Relaxed structures: Pnma Sb2Se3(101) on P-43m Cu3TaS4(110)

2 cells of Sb2Se3(101) on 3 of Cu3TaS4(110), with [010] along [1-10]; the film is strained by −2.2% and −3.5% in the plane and +2.3% along its normal. The learned potential PET-MAD placed the film on the substrate, for up to three pairs of terminations. DFT then relaxed up to 6 Å on each side of the interface, with the rest of the substrate held and the rest of the film rigid, and the same atoms of each slab alone.

The strained slab of Pnma Sb2Se3(101) alone (48 Sb and 72 Se atoms), relaxed in r2SCAN+rVV10:
120
Lattice="0 7.7047 0 -16.3441 0 0 0 0 40.32" pbc="T T F"
Se -1.03 0.407 6.839
Se -1.03 4.26 6.839
Se -4.106 2.332 8.168
Se -4.106 6.185 8.168
Se -7.569 2.338 8.43
Se -7.569 6.19 8.43
Sb -1.492 2.335 8.55
Sb -1.492 6.187 8.55
Sb -9.271 0.412 8.985
Sb -9.271 4.264 8.985
Sb -4.916 0.408 10.019
Sb -4.916 4.261 10.019
Se -11.689 2.338 10.059
Se -11.689 6.19 10.059
Sb -13.82 0.412 10.709
Sb -13.82 4.265 10.709
Se -2.558 0.409 11.046
Se -2.558 4.262 11.046
Se -15.642 2.339 11.533
Se -15.642 6.191 11.533
Se -8.756 0.412 11.558
Se -8.756 4.265 11.558
Se -5.595 2.333 12.245
Se -5.595 6.186 12.245
Sb -10.625 2.34 12.413
Sb -10.625 6.192 12.413
Se -12.747 0.412 13.065
Sb -3.165 2.357 13.147
Se -12.747 4.264 13.065
Sb -3.165 6.21 13.147
Sb -15.118 2.342 14.153
Sb -15.118 6.194 14.153
Se -0.591 0.414 14.387
Se -0.591 4.266 14.387
Sb -6.473 0.395 14.685
Sb -6.473 4.248 14.685
Se -3.831 0.401 15.045
Se -3.831 4.253 15.045
Se -9.604 0.415 15.232
Se -9.604 4.267 15.232
Se -6.532 2.325 16.532
Se -6.532 6.177 16.532
Se -12.302 2.341 16.715
Se -12.302 6.194 16.715
Sb -9.656 2.341 17.079
Sb -9.656 6.193 17.079
Se -15.545 2.329 17.377
Se -15.545 6.181 17.377
Sb -1.018 0.4 17.61
Sb -1.018 4.252 17.61
Sb -12.963 0.388 18.615
Se -3.28 2.318 18.639
Sb -12.963 4.24 18.615
Se -3.28 6.171 18.639
Sb -5.432 0.389 19.252
Sb -5.432 4.242 19.252
Se -10.515 0.41 19.492
Se -10.515 4.262 19.492
Se -7.252 2.321 20.064
Se -7.252 6.174 20.064
Se -0.462 0.42 20.242
Se -0.462 4.273 20.242
Se -13.538 2.333 20.811
Se -13.538 6.185 20.811
Sb -2.283 2.357 21.056
Sb -2.283 6.21 21.056
Se -4.432 0.428 21.665
Sb -11.09 2.357 21.69
Se -4.432 4.28 21.665
Sb -11.09 6.21 21.69
Sb -6.699 2.342 22.696
Sb -6.699 6.194 22.696
Se -8.516 0.414 22.93
Se -8.516 4.266 22.93
Sb -14.398 0.395 23.227
Sb -14.398 4.248 23.227
Se -11.756 0.401 23.588
Se -11.756 4.253 23.588
Se -1.185 0.415 23.775
Se -1.185 4.267 23.775
Se -14.457 2.325 25.074
Se -14.457 6.177 25.074
Se -3.882 2.341 25.257
Se -3.882 6.194 25.257
Sb -1.237 2.341 25.622
Sb -1.237 6.193 25.622
Se -7.126 2.329 25.92
Se -7.126 6.181 25.92
Sb -8.943 0.4 26.153
Sb -8.943 4.252 26.153
Sb -4.544 0.388 27.157
Se -11.205 2.318 27.181
Sb -4.544 4.24 27.157
Se -11.205 6.171 27.181
Sb -13.362 0.391 27.838
Sb -13.362 4.243 27.838
Se -2.087 0.406 28.018
Se -2.087 4.258 28.018
Se -15.235 2.322 28.652
Se -15.235 6.174 28.652
Se -8.366 0.397 28.776
Se -8.366 4.249 28.776
Se -5.126 2.333 29.258
Se -5.126 6.186 29.258
Sb -10.184 2.323 29.567
Sb -10.184 6.175 29.567
Se -12.319 0.4 30.199
Sb -2.748 2.328 30.25
Se -12.319 4.252 30.199
Sb -2.748 6.18 30.25
Sb -14.727 2.32 31.245
Sb -14.727 6.172 31.245
Sb -6.139 0.403 31.751
Se -0.087 0.395 31.809
Se -0.087 4.247 31.809
Sb -6.139 4.255 31.751
Se -3.514 0.406 32.125
Se -3.514 4.258 32.125
Se -6.62 2.332 33.461
Se -6.62 6.184 33.461
